Relaxed point defects in RbSiTe2 (Fmm2)

Each is one defect in a periodic cell, named by the atoms that it adds and removes. Nearby atoms may have rearranged, and its site needn't be the most stable one. Unless it was free, the lattice is the bulk crystal's, which may come from another functional.

One interstitial Te atom (Rb12Si12Te25, charge -1, atomic moments summing to 0.5 μB), loosely relaxed in r2SCAN:
49
Lattice="7.1489 -7.0935 0 7.1489 7.0935 0 0 -7.0935 19.5119" pbc="T T T"
Rb 5.117 -0.282 0.598
Rb 9.263 -0.24 0.612
Si 1.274 0.27 1.317
Si 13.114 0.266 1.321
Te 7.153 1.912 2.539
Te 7.24 -2.655 2.694
Rb 3.208 -3.273 3.347
Te 2.631 0.411 3.328
Te 11.769 0.379 3.345
Rb 11.314 -3.262 3.443
Si 7.214 -1.485 4.824
Si 7.09 0.948 4.784
Te 7.385 4.777 5.344
Te 9.196 -2.061 6.347
Te 5.135 1.588 6.323
Te 5.359 -2.35 6.381
Te 8.819 1.98 6.407
Rb 5.121 -6.982 7.025
Rb 9.17 -7.007 7.154
Si 5.926 -0.311 7.83
Si 8.364 -0.144 7.836
Te 7.148 -9.383 9.199
Te 7.138 -4.666 9.276
Rb 10.825 -3.634 9.616
Rb 3.469 -3.647 9.693
Te 4.649 -0.177 9.918
Te 9.641 -0.113 9.929
Si 7.146 -8.319 11.381
Si 7.162 -5.865 11.394
Te 9.062 -9.073 12.919
Te 5.226 -9.044 12.919
Te 5.255 -5.11 12.941
Te 9.09 -5.137 12.925
Rb 5.092 -0.022 13.575
Rb 9.232 0.024 13.582
Si 5.935 -7.095 14.412
Si 8.386 -7.108 14.406
Te 7.152 -11.749 15.546
Te 7.165 -2.316 15.721
Rb 3.632 -3.528 16.222
Rb 10.704 -3.53 16.205
Te 4.644 -7.079 16.483
Te 9.681 -7.088 16.475
Si 7.165 -12.831 17.741
Si 7.172 -1.089 17.841
Te 5.245 -12.05 19.245
Te 9.088 -12.045 19.223
Te 1.915 -8.886 19.411
Te 12.451 -8.891 19.434

Rb in place of one Si atom (Rb13Si11Te24, charge +1), relaxed in r2SCAN:
48
Lattice="7.1489 -7.0935 0 7.1489 7.0935 0 0 -7.0935 19.5119" pbc="T T T"
Te 5.452 5.192 0.108
Rb 9.029 -0.201 0.243
Rb 4.828 0.031 0.621
Te 8.071 -5.708 0.886
Si 12.827 0.439 1.161
Te 7.275 2.139 2.489
Te 7.249 -2.451 2.606
Rb 3.78 -3.454 2.861
Rb 10.794 -3.247 2.984
Rb 0.663 -1.536 3.09
Te 11.761 0.259 3.372
Te 3.358 0.53 4.19
Si 7.248 1.055 4.664
Si 7.298 -1.355 4.772
Te 5.106 1.642 5.999
Te 5.466 -2.275 6.333
Te 9.283 -1.859 6.3
Te 8.794 2.123 6.37
Rb 5.021 -6.746 7.148
Rb 9.16 -7.077 7.556
Si 5.969 -0.273 7.776
Si 8.368 0.021 7.795
Te 6.989 -9.478 9.108
Te 7.072 -4.577 9.207
Rb 10.626 -3.461 9.779
Rb 3.535 -3.482 9.883
Te 4.765 0.034 9.855
Te 9.574 0.097 9.898
Si 7.031 -8.321 11.28
Si 7.105 -5.859 11.3
Te 9.108 -5.243 12.739
Te 8.934 -9.169 12.784
Te 5.116 -8.97 12.843
Te 5.287 -5.046 12.902
Rb 5.176 0.115 13.646
Rb 2.079 -6.904 13.72
Si 8.378 -7.166 14.263
Si 5.944 -7.05 14.356
Te 7.088 -2.29 15.659
Rb 10.599 -3.471 15.914
Te 7.46 -11.727 16.035
Te 9.735 -7.082 16.274
Rb 3.781 -3.498 16.441
Te 4.74 -7.122 16.466
Si 7.347 -1.33 17.907
Si 7.043 -13.123 17.988
Te 11.887 -5.167 18.893
Te 9.344 -2.216 19.107

Rb in place of one Si atom (Rb13Si11Te24, charge -1, atomic moments summing to 1 μB), relaxed in r2SCAN:
48
Lattice="7.1489 -7.0935 0 7.1489 7.0935 0 0 -7.0935 19.5119" pbc="T T T"
Rb 9.199 0.073 0.53
Rb 5.085 0.005 0.588
Si 1.219 0 1.395
Si 13.069 0.032 1.368
Te 7.131 2.469 2.606
Te 7.189 -2.322 2.657
Rb 3.626 -3.528 3.211
Rb 10.701 -3.544 3.153
Te 11.725 -0.013 3.405
Te 2.517 0.006 3.473
Si 7.268 -1.102 4.772
Si 7.143 1.328 4.766
Te 9.243 -1.68 6.254
Te 5.162 1.921 6.279
Te 8.995 2.227 6.3
Te 5.474 -1.978 6.418
Rb 5.105 -7.016 6.957
Rb 9.229 -7.283 7.109
Si 8.462 0.218 7.81
Si 6.01 0.096 7.862
Te 7.02 -4.331 8.255
Te 7.129 -9.875 9.356
Rb 10.387 -3.472 9.812
Te 4.673 0.157 9.908
Te 9.769 0.18 9.874
Rb 3.778 -3.43 10.07
Rb 6.932 -6.578 10.853
Si 7.075 -10.072 11.825
Te 5.115 -9.016 13.015
Te 9.282 -5.016 13.015
Te 9.038 -9.151 13.123
Te 4.98 -4.873 13.231
Rb 2.056 -6.983 13.708
Rb 5.062 0.007 13.711
Si 8.342 -6.911 14.324
Si 5.908 -6.876 14.385
Te 7.16 -2.339 15.726
Te 7.155 -11.762 15.757
Rb 10.69 -3.625 16.151
Rb 3.604 -3.623 16.344
Te 4.747 -7.215 16.535
Te 9.56 -7.165 16.465
Si 7.157 -12.919 17.886
Si 7.165 -1.18 17.858
Te 5.253 -12.159 19.435
Te 9.063 -1.951 19.413
Te 5.236 -1.917 19.387
Te 9.055 -12.192 19.466

Rb in place of one Si atom (Rb13Si11Te24, charge +2, atomic moments summing to 0.6 μB), relaxed in r2SCAN:
48
Lattice="7.1489 -7.0935 0 7.1489 7.0935 0 0 -7.0935 19.5119" pbc="T T T"
Te 5.345 5.238 0.047
Rb 9.08 -0.265 0.208
Rb 5.148 -0.145 0.585
Te 8.04 -5.891 0.835
Si 12.717 0.4 1.22
Te 7.35 2.107 2.43
Te 7.299 -2.583 2.546
Rb 10.797 -3.428 2.936
Rb 3.793 -3.48 3.107
Rb 0.481 -1.605 3.311
Te 11.653 0.149 3.411
Te 3.391 0.31 4.071
Si 7.299 0.955 4.58
Si 7.397 -1.463 4.711
Te 5.119 1.485 5.856
Te 9.389 -1.875 6.25
Te 5.579 -2.42 6.264
Te 8.72 2.084 6.359
Rb 5.008 -6.695 7.269
Rb 9.083 -6.919 7.481
Si 5.974 -0.385 7.689
Si 8.36 -0.052 7.762
Te 7.032 -9.387 9.14
Te 7.082 -4.481 9.275
Te 4.729 -0.019 9.729
Rb 10.701 -3.463 9.825
Rb 3.46 -3.515 9.912
Te 9.51 0.045 9.89
Si 7.081 -8.237 11.315
Si 7.146 -5.776 11.354
Te 8.976 -9.098 12.829
Te 9.151 -5.16 12.801
Te 5.178 -8.908 12.882
Te 5.321 -4.991 12.961
Rb 5.153 -0.088 13.464
Rb 2.095 -6.878 13.74
Si 8.436 -7.093 14.312
Si 5.995 -6.999 14.401
Te 7.107 -2.345 15.694
Rb 10.681 -3.438 15.946
Te 7.333 -11.604 16.013
Te 9.845 -7.049 16.295
Rb 3.717 -3.511 16.331
Te 4.758 -7.079 16.502
Si 7.125 -1.161 17.811
Si 6.845 -12.966 17.939
Te 11.856 -4.962 19.117
Te 2.06 -8.71 19.165

Rb in place of one Si atom (Rb13Si11Te24, charge -2, atomic moments summing to 0.5 μB), relaxed in r2SCAN:
48
Lattice="7.1489 -7.0935 0 7.1489 7.0935 0 0 -7.0935 19.5119" pbc="T T T"
Rb 5.094 0.167 0.578
Rb 9.208 0.182 0.588
Si 1.228 -0.016 1.348
Si 13.076 -0.012 1.348
Te 7.146 -2.116 2.646
Te 7.145 2.671 2.618
Rb 3.743 -3.557 3.285
Rb 10.555 -3.552 3.266
Te 2.564 -0.065 3.392
Te 11.745 -0.061 3.394
Si 7.142 -0.878 4.77
Si 7.146 1.561 4.801
Te 5.251 -1.606 6.279
Te 9.029 -1.618 6.284
Te 5.227 2.327 6.332
Te 9.069 2.313 6.333
Rb 5.065 -7.17 7.002
Rb 9.213 -7.143 6.993
Si 5.91 0.324 7.819
Si 8.375 0.317 7.821
Te 7.125 -4.704 8.225
Te 7.177 -10.288 9.562
Rb 4.103 -3.543 9.871
Rb 10.157 -3.55 9.854
Te 9.703 0.145 9.869
Te 4.583 0.164 9.868
Rb 7.149 -6.854 10.863
Si 7.144 -10.299 12.012
Te 9.134 -9.178 13.126
Te 5.15 -9.135 13.072
Te 9.267 -5.056 13.145
Te 5.05 -5.016 13.161
Rb 2.067 -6.994 13.636
Rb 5.087 0.062 13.639
Si 5.93 -6.985 14.393
Si 8.364 -7 14.396
Te 7.149 -11.773 15.738
Te 7.155 -2.323 15.673
Rb 3.627 -3.667 16.248
Rb 10.679 -3.662 16.203
Te 4.737 -7.25 16.546
Te 9.563 -7.237 16.551
Si 7.154 -1.176 17.814
Si 7.15 -12.917 17.872
Te 5.228 -1.93 19.336
Te 9.079 -1.934 19.336
Te 5.255 -12.174 19.445
Te 9.045 -12.177 19.448

Rb in place of one Te atom (Rb13Si12Te23, charge +1), loosely relaxed in r2SCAN:
48
Lattice="7.1489 -7.0935 0 7.1489 7.0935 0 0 -7.0935 19.5119" pbc="T T T"
Te 9.218 -5.032 0.007
Te 5.292 -4.912 0.033
Rb 5.121 -0.082 0.711
Rb 9.278 0.09 0.736
Si 1.266 0.098 1.452
Si 13.116 0.155 1.457
Te 7.266 -2.481 2.721
Te 7.21 2.297 2.872
Rb 10.847 -3.552 3.287
Rb 3.625 -3.544 3.408
Te 2.555 0.012 3.518
Te 11.846 0.024 3.531
Si 7.283 -1.433 4.914
Si 7.202 1.009 4.952
Te 9.241 -2.104 6.432
Te 5.187 1.541 6.416
Te 5.447 -2.349 6.482
Te 9.056 1.795 6.548
Rb 5.182 -7.195 7.197
Rb 2.131 -0.595 7.159
Si 5.986 -0.343 7.966
Si 8.42 -0.239 7.984
Te 7.019 -9.971 9.142
Te 7.462 -5.188 9.386
Rb 10.833 -3.944 9.376
Rb 3.509 -3.899 9.718
Te 4.725 -0.444 10.064
Te 9.647 -0.405 10.101
Si 6.801 -8.812 11.275
Si 7.038 -6.436 11.462
Rb 8.229 -3.187 12.491
Te 8.883 -9.278 12.726
Te 5.155 -5.234 12.724
Te 4.841 -9.301 12.924
Rb 12.346 -6.221 13.49
Si 8.019 -7.032 13.56
Rb 2.012 -6.452 13.799
Si 5.725 -7.214 14.259
Te 9.314 -5.926 15.277
Te 7.072 -1.817 15.607
Te 7.24 -11.326 15.97
Rb 3.628 -3.094 16.219
Te 4.666 -6.787 16.418
Rb 10.91 -3.119 16.561
Si 7.151 -0.911 17.882
Si 7.236 -12.66 18.017
Te 12.358 -8.797 19.358
Te 9.005 -1.848 19.405

Rb in place of one Te atom (Rb13Si12Te23, charge -1), relaxed in r2SCAN:
48
Lattice="7.1489 -7.0935 0 7.1489 7.0935 0 0 -7.0935 19.5119" pbc="T T T"
Rb 4.845 0.104 0.579
Rb 8.914 0.249 0.721
Si 12.855 0.064 1.224
Si 0.986 -0.031 1.27
Te 6.657 -2.1 2.793
Te 6.869 2.535 2.86
Rb 10.347 -3.497 2.957
Te 11.552 0.051 3.28
Te 2.168 0.07 3.394
Rb 3.314 -3.531 3.588
Si 6.835 -0.9 4.946
Si 6.552 1.531 5.107
Te 9.148 -1.473 5.814
Te 11.631 -4.589 6.174
Rb 12.679 -1.127 6.484
Te 8.541 2.283 6.597
Te 5.534 -2.098 6.819
Rb 2.489 -0.298 6.911
Si 8.592 0.018 7.839
Si 6.276 -0.211 8.563
Rb 8.455 -3.386 8.84
Te 7.646 -9.177 9.284
Te 10.471 -0.217 9.447
Rb 3.742 -3.703 9.855
Rb 12.325 -4.533 10.083
Te 6.347 -1.332 10.857
Si 7.144 -5.643 11.274
Si 7.221 -8.071 11.446
Te 5.208 -9.001 12.762
Te 8.984 -9.059 13.017
Te 9.067 -5.121 12.96
Te 5.25 -5.05 12.971
Rb 9.089 -0.177 13.166
Rb 12.038 -7.238 13.898
Si 5.837 -7.081 14.358
Si 8.28 -7.075 14.461
Te 7.041 -11.862 15.565
Te 7.012 -2.474 15.669
Rb 3.409 -3.639 16.173
Rb 10.563 -3.612 16.172
Te 4.466 -7.192 16.382
Te 9.42 -7.151 16.623
Si 6.979 -12.985 17.732
Si 6.959 -1.257 17.778
Te 8.891 -12.267 19.292
Te 12.123 -8.982 19.267
Te 12.26 -5.028 19.275
Te 8.824 -2.034 19.364

Si in place of one Rb atom (Rb11Si13Te24, charge +1), relaxed in r2SCAN:
48
Lattice="7.1489 -7.0935 0 7.1489 7.0935 0 0 -7.0935 19.5119" pbc="T T T"
Rb 8.892 0.007 0.158
Si 1.466 -0.001 1.227
Si 13.295 -0.007 1.339
Si 5.029 -0.005 1.644
Te 6.535 -2.028 2.594
Te 6.529 2.028 2.589
Rb 3.253 -3.794 3.051
Rb 10.393 -3.305 3.051
Te 2.908 -0.006 3.307
Te 12.056 -0.009 3.453
Si 6.811 -1.207 4.932
Si 6.809 1.21 4.928
Te 8.833 1.977 6.245
Te 8.833 -1.974 6.253
Te 4.95 -1.983 6.44
Te 4.949 1.993 6.436
Rb 4.952 -7.101 7.19
Rb 9.046 -7.087 7.192
Si 8.177 0.005 7.79
Si 5.724 0.006 7.898
Te 7.116 -9.507 9.183
Te 7.108 -4.682 9.182
Te 9.483 0.007 9.834
Rb 3.556 -3.576 9.868
Rb 10.701 -3.505 9.877
Te 4.511 0.011 9.989
Si 7.197 -8.321 11.329
Si 7.193 -5.866 11.329
Te 9.131 -9.07 12.835
Te 9.131 -5.123 12.832
Te 5.322 -9.049 12.906
Te 5.322 -5.128 12.911
Rb 5.281 -0.015 13.591
Rb 2.244 -7.087 13.682
Si 8.492 -7.095 14.321
Si 6.047 -7.09 14.424
Te 7.377 -11.787 15.691
Te 7.383 -2.406 15.69
Rb 3.845 -3.578 16.225
Rb 10.998 -3.512 16.197
Te 9.934 -7.093 16.296
Te 4.944 -7.094 16.582
Si 7.349 -12.958 17.826
Si 7.363 -1.237 17.826
Te 2.179 -9.063 19.328
Te 2.149 -5.11 19.34
Te 5.43 -12.239 19.391
Te 5.458 -1.973 19.399

Si in place of one Rb atom (Rb11Si13Te24, charge -1), relaxed in r2SCAN:
48
Lattice="7.1489 -7.0935 0 7.1489 7.0935 0 0 -7.0935 19.5119" pbc="T T T"
Rb 5.438 0.299 0.282
Si 13.337 0.184 1.317
Si 1.479 0.28 1.254
Rb 9.577 -1.461 1.751
Te 6.279 -2.34 2.64
Te 6.566 2.176 3.067
Si 4.084 2.786 3.295
Te 2.715 0.402 3.397
Rb 2.968 -3.642 3.485
Te 12.226 0.243 3.469
Si 6.5 -1.256 4.824
Si 6.222 1.007 5.689
Te 8.861 -1.759 5.777
Te 11.395 -4.51 5.925
Te 5.056 -2.403 6.578
Te 8.368 2.043 6.669
Rb 5.084 -7.331 7.02
Rb 9.281 -7.23 7.2
Si 5.966 -0.297 7.792
Si 8.337 -0.253 7.823
Te 7.184 -4.794 9.12
Te 7.222 -9.556 9.229
Rb 10.799 -3.759 9.604
Rb 3.58 -3.686 9.766
Te 9.874 -0.288 9.75
Te 4.761 -0.059 9.939
Si 7.183 -8.311 11.33
Si 7.225 -5.867 11.306
Te 5.245 -9.021 12.832
Te 5.319 -5.067 12.84
Te 9.073 -9.064 12.89
Te 9.123 -5.133 12.877
Rb 9.25 0.079 13.41
Rb 5.116 -0.013 13.63
Si 5.949 -7.065 14.314
Si 8.398 -7.091 14.38
Te 7.306 -11.735 15.595
Te 7.359 -2.273 15.703
Rb 10.847 -3.578 16.219
Rb 3.779 -3.449 16.223
Te 4.578 -7.066 16.326
Te 9.599 -7.073 16.503
Si 7.351 -12.825 17.786
Si 7.428 -1.082 17.846
Te 5.41 -12.134 19.284
Te 9.264 -11.944 19.289
Te 2.253 -8.816 19.383
Te 5.597 -1.878 19.423

Si in place of one Rb atom (Rb11Si13Te24, charge -3), relaxed in r2SCAN:
48
Lattice="7.1489 -7.0935 0 7.1489 7.0935 0 0 -7.0935 19.5119" pbc="T T T"
Te 5.561 5.173 0.296
Rb 5.196 0.654 0.548
Te 9.541 -4.076 0.694
Si 1.124 0.846 0.65
Si 13.203 0.407 1.431
Rb 9.522 -0.573 1.653
Te 6.359 -2.15 2.404
Te 7.457 2.202 2.805
Si 10.554 -4.398 3.197
Te 2.345 0.344 3.201
Rb 3.323 -3.29 3.621
Te 12.348 0.55 3.688
Si 7.107 -1.521 4.647
Si 7.274 0.914 4.88
Te 9.345 -2.71 5.01
Te 5.225 1.724 6.245
Te 5.424 -2.208 6.503
Te 9.1 1.552 6.536
Rb 9.194 -7.212 6.862
Rb 11.872 -0.667 7.023
Si 5.987 -0.104 7.927
Si 8.372 -0.539 8.049
Te 6.966 -5.003 9.03
Te 7.041 -9.685 9.236
Rb 10.359 -3.519 9.317
Rb 3.456 -3.74 9.57
Te 4.378 -0.073 9.835
Te 9.327 0.009 10.329
Si 7.131 -6.014 11.249
Si 7.131 -8.461 11.349
Te 9.103 -5.211 12.708
Te 5.301 -5.149 12.829
Te 9.077 -9.166 12.884
Te 5.231 -9.087 12.95
Rb 5.172 0.006 13.505
Rb 2.107 -7.048 13.874
Si 6.005 -7.083 14.337
Si 8.441 -7.119 14.291
Te 7.011 -2.495 15.781
Te 7.266 -11.792 15.889
Rb 10.728 -3.483 16.281
Te 4.758 -7.076 16.442
Te 9.689 -6.994 16.382
Rb 3.526 -3.446 16.723
Si 7.062 -1.155 17.864
Si 7.032 -12.978 18.061
Te 2.155 -8.398 19.134
Te 12.072 -5.083 19.302

Si in place of one Rb atom (Rb11Si13Te24, charge -2, atomic moments summing to 0.4 μB), loosely relaxed in r2SCAN:
48
Lattice="7.1489 -7.0935 0 7.1489 7.0935 0 0 -7.0935 19.5119" pbc="T T T"
Rb 5.355 0.428 0.414
Te 5.652 5.399 0.451
Si 8.349 -6.051 0.701
Te 9.889 -4.07 0.853
Si 6.095 -6.441 1.468
Rb 9.541 -0.445 1.654
Te 6.596 -2.305 2.439
Te 7.167 2.296 2.811
Rb 3.206 -3.116 3.129
Te 2.251 0.382 3.394
Si 10.489 -4.434 3.506
Te 5.114 -6.279 3.687
Si 7.009 -1.476 4.683
Si 7.09 0.963 4.855
Te 9.125 -2.444 5.758
Te 5.217 -2.294 6.344
Te 5.115 1.68 6.342
Te 9.027 1.574 6.398
Rb 9.199 -7.37 7.003
Rb 12.113 -0.533 6.983
Si 8.339 -0.537 7.701
Si 5.914 -0.32 7.834
Te 7.092 -4.981 8.991
Te 7.131 -9.722 9.214
Rb 10.731 -3.985 9.504
Rb 3.469 -3.984 9.552
Te 9.616 -0.517 9.835
Te 4.614 -0.431 9.937
Si 7.138 -5.991 11.211
Si 7.124 -8.441 11.301
Te 9.067 -5.225 12.747
Te 5.26 -5.129 12.743
Te 5.163 -9.071 12.822
Te 9.018 -9.166 12.867
Rb 9.164 0.017 13.601
Rb 5.055 -0.108 13.712
Si 5.903 -7.085 14.265
Si 8.344 -7.143 14.297
Te 7.291 -11.771 15.812
Te 7.018 -2.417 15.933
Rb 10.713 -3.504 16.213
Te 4.587 -7.069 16.322
Te 9.542 -7.019 16.417
Rb 3.502 -3.454 16.816
Si 7.102 -1.005 17.959
Si 7.116 -12.815 18.071
Te 2.209 -8.215 19.196
Te 12.136 -4.89 19.276

Si in place of one Te atom (Rb12Si13Te23, charge +2), relaxed in r2SCAN:
48
Lattice="7.1489 -7.0935 0 7.1489 7.0935 0 0 -7.0935 19.5119" pbc="T T T"
Rb 9.161 0.047 0.474
Rb 5.091 -0.056 0.706
Si 1.132 -0.062 1.406
Si 12.97 -0.031 1.389
Te 7.319 2.487 2.701
Te 7.355 -2.247 2.894
Rb 10.742 -3.65 3.028
Rb 3.93 -3.559 3.201
Te 11.632 -0.068 3.431
Te 2.5 -0.103 3.473
Si 7.475 1.378 4.869
Si 7.523 -1.064 5.012
Rb 14.093 -1.841 5.224
Te 9.441 2.309 6.285
Te 5.591 2.137 6.436
Te 9.592 -1.641 6.46
Te 5.722 -1.733 6.728
Rb 9.575 -6.576 7.126
Si 8.907 0.382 7.823
Si 6.43 0.33 8.03
Si 5.668 -6.356 9.036
Te 6.629 -8.858 9.131
Rb 3.518 -2.88 9.733
Rb 10.444 -3.233 9.851
Te 3.122 -6.597 9.953
Te 5.111 0.523 10.093
Si 6.45 -6.236 11.352
Si 6.686 -8.565 11.651
Te 8.668 -5.444 12.32
Te 8.719 -9.37 12.913
Te 4.786 -9.277 13.135
Te 4.893 -5.195 13.061
Rb 12.085 -6.997 13.78
Rb 8.989 0.063 13.805
Si 8.117 -7.197 14.184
Si 5.676 -7.187 14.459
Te 7.036 -2.405 15.708
Te 7.067 -11.738 15.794
Te 9.426 -7.002 16.217
Rb 3.461 -3.507 16.39
Rb 10.612 -3.524 16.45
Te 4.552 -7.103 16.601
Si 7.095 -12.973 17.894
Si 7.085 -1.241 17.859
Te 5.202 -12.216 19.441
Te 5.149 -1.963 19.374
Te 8.961 -2.02 19.438
Te 8.997 -12.274 19.473

Si in place of one Te atom (Rb12Si13Te23, charge -2), relaxed in r2SCAN:
48
Lattice="7.1489 -7.0935 0 7.1489 7.0935 0 0 -7.0935 19.5119" pbc="T T T"
Rb 5.079 0.002 0.525
Rb 9.215 -0.001 0.483
Si 1.223 0.004 1.355
Si 13.075 -0.005 1.351
Te 7.132 2.355 2.636
Te 7.14 -2.359 2.668
Rb 3.562 -3.542 3.223
Rb 10.711 -3.538 3.23
Te 2.497 0.003 3.446
Te 11.795 0.009 3.44
Si 7.118 -1.216 4.84
Si 7.129 1.225 4.815
Te 5.219 1.989 6.336
Te 9.059 1.972 6.318
Te 9.033 -1.954 6.371
Te 5.19 -1.948 6.362
Rb 9.173 -7.041 7.208
Rb 5.057 -7.109 7.255
Si 8.328 0.034 7.843
Si 5.878 0.035 7.874
Te 7.147 -9.487 9.206
Te 7.115 -4.745 9.243
Te 9.591 0.084 9.927
Te 4.526 0.162 9.927
Rb 3.61 -3.466 9.968
Rb 10.526 -3.479 10.08
Si 7.197 -8.267 11.365
Si 7.457 -5.818 11.491
Si 9.23 -5.232 12.826
Te 5.214 -8.998 12.87
Te 5.297 -5.1 12.9
Te 9.004 -9.193 12.952
Rb 2.137 -7.056 13.616
Rb 5.021 -0.072 13.594
Si 8.496 -6.925 14.216
Si 6.034 -7.058 14.372
Te 7.183 -11.823 15.684
Te 7.208 -2.405 15.678
Rb 10.719 -3.647 15.825
Rb 3.633 -3.57 16.055
Te 4.669 -7.137 16.442
Te 9.676 -7.135 16.416
Si 7.159 -12.971 17.831
Si 7.161 -1.238 17.821
Te 5.229 -12.232 19.375
Te 9.068 -12.211 19.392
Te 5.245 -1.983 19.389
Te 9.084 -1.951 19.378

Si in place of one Te atom (Rb12Si13Te23, charge +1, atomic moments summing to 0.4 μB), relaxed in r2SCAN:
48
Lattice="7.1489 -7.0935 0 7.1489 7.0935 0 0 -7.0935 19.5119" pbc="T T T"
Rb 9.158 0.089 0.55
Rb 5.049 -0.081 0.692
Si 1.135 -0.095 1.416
Si 12.977 -0.049 1.383
Te 7.177 2.474 2.678
Te 7.225 -2.235 2.836
Rb 10.605 -3.657 3.109
Rb 3.856 -3.603 3.314
Te 11.628 -0.09 3.424
Te 2.463 -0.139 3.503
Si 7.234 1.366 4.865
Si 7.274 -1.072 4.987
Rb 14.048 -1.887 5.319
Te 9.181 2.244 6.302
Te 9.294 -1.688 6.446
Te 5.295 2.145 6.362
Te 5.388 -1.756 6.589
Rb 9.246 -6.411 7.225
Si 6.17 0.285 7.933
Si 8.675 0.325 7.899
Si 5.984 -6.371 9.055
Te 6.96 -8.906 9.185
Te 3.371 -6.677 9.75
Rb 3.534 -2.995 9.673
Rb 10.696 -3.222 9.756
Te 4.891 0.434 10.03
Si 6.74 -6.13 11.354
Si 6.931 -8.458 11.668
Te 8.878 -5.292 12.601
Te 8.935 -9.253 12.989
Te 5.078 -5.156 13.028
Te 4.992 -9.219 13.09
Rb 12.109 -7.012 13.739
Rb 9.113 0.083 13.656
Si 8.252 -7.124 14.307
Si 5.801 -7.138 14.459
Te 7.09 -2.366 15.679
Te 7.111 -11.778 15.784
Te 9.539 -7.023 16.369
Rb 3.507 -3.519 16.367
Rb 10.651 -3.525 16.373
Te 4.589 -7.092 16.566
Si 7.115 -12.982 17.903
Si 7.093 -1.244 17.853
Te 5.144 -1.966 19.356
Te 8.96 -2.046 19.43
Te 9.023 -12.306 19.485
Te 5.22 -12.215 19.452

Si in place of one Te atom (Rb12Si13Te23, charge -1, atomic moments summing to 0.4 μB), relaxed in r2SCAN:
48
Lattice="7.1489 -7.0935 0 7.1489 7.0935 0 0 -7.0935 19.5119" pbc="T T T"
Rb 9.219 -0.01 0.529
Rb 5.087 -0.003 0.563
Si 13.082 -0.006 1.346
Si 1.231 0.001 1.351
Te 7.134 2.384 2.645
Te 7.14 -2.367 2.68
Rb 3.562 -3.55 3.229
Rb 10.704 -3.539 3.224
Te 2.513 -0.007 3.432
Te 11.788 0.001 3.422
Si 7.117 -1.202 4.832
Si 7.125 1.246 4.812
Te 5.216 2.011 6.347
Te 9.04 1.993 6.346
Te 5.195 -1.926 6.368
Te 9.021 -1.938 6.381
Rb 5.055 -7.12 7.201
Rb 9.168 -7.068 7.165
Si 8.331 0.046 7.852
Si 5.885 0.05 7.853
Te 7.12 -9.524 9.199
Te 7.129 -4.752 9.208
Rb 3.618 -3.519 9.888
Te 4.599 0.07 9.925
Te 9.599 0.063 9.932
Rb 10.577 -3.518 10.014
Si 7.166 -8.29 11.326
Si 7.364 -5.863 11.424
Si 9.129 -5.268 12.844
Te 9.076 -9.072 12.872
Te 5.237 -9 12.882
Te 5.386 -5.075 12.936
Rb 2.145 -7.026 13.627
Rb 5.066 0.006 13.616
Si 8.442 -6.981 14.291
Si 6.016 -7.082 14.408
Te 7.173 -11.799 15.681
Te 7.174 -2.377 15.668
Rb 10.702 -3.629 15.943
Rb 3.602 -3.565 16.155
Te 4.632 -7.138 16.44
Te 9.676 -7.134 16.437
Si 7.166 -12.961 17.826
Si 7.175 -1.226 17.823
Te 5.244 -12.231 19.365
Te 9.071 -12.213 19.382
Te 5.256 -1.974 19.365
Te 9.099 -1.95 19.364

Te in place of one Rb atom (Rb11Si12Te25, charge +1), relaxed in r2SCAN:
48
Lattice="7.1489 -7.0935 0 7.1489 7.0935 0 0 -7.0935 19.5119" pbc="T T T"
Rb 9.276 -0.815 0.297
Rb 4.993 0.891 0.302
Si 13.077 -0.236 1.339
Si 1.218 0.238 1.342
Te 7.745 -2.677 2.939
Te 6.714 2.605 2.906
Te 10.692 -3.504 3.126
Rb 3.362 -3.474 3.202
Te 11.639 -0.579 3.369
Te 2.647 0.57 3.368
Si 7.033 1.217 4.943
Si 7.372 -1.249 4.966
Te 5.429 -2.143 6.349
Te 5.076 1.755 6.431
Te 8.925 2.096 6.412
Te 9.295 -1.804 6.482
Rb 9.208 -7.249 7.177
Rb 5.108 -6.9 7.18
Si 5.942 -0.117 7.915
Si 8.381 0.065 7.949
Te 7.101 -9.496 9.172
Te 7.201 -4.67 9.18
Rb 10.742 -3.565 9.748
Rb 3.56 -3.566 9.843
Te 4.628 -0.108 9.959
Te 9.677 0.058 10.003
Si 7.107 -8.315 11.312
Si 7.191 -5.859 11.315
Te 5.166 -8.978 12.842
Te 9.135 -5.203 12.843
Te 8.985 -9.139 12.868
Te 5.32 -5.04 12.882
Rb 2.048 -6.978 13.615
Rb 5.102 -0.132 13.589
Si 5.931 -7.051 14.334
Si 8.375 -7.135 14.33
Te 6.997 -11.799 15.697
Te 7.281 -2.391 15.7
Rb 3.563 -3.549 16.105
Rb 10.715 -3.545 16.159
Te 4.623 -7.106 16.396
Te 9.691 -7.092 16.386
Si 6.968 -12.975 17.829
Si 7.308 -1.206 17.827
Te 8.7 -11.915 19.369
Te 2.196 -8.713 19.399
Te 12.1 -5.452 19.427
Te 5.579 -2.265 19.372
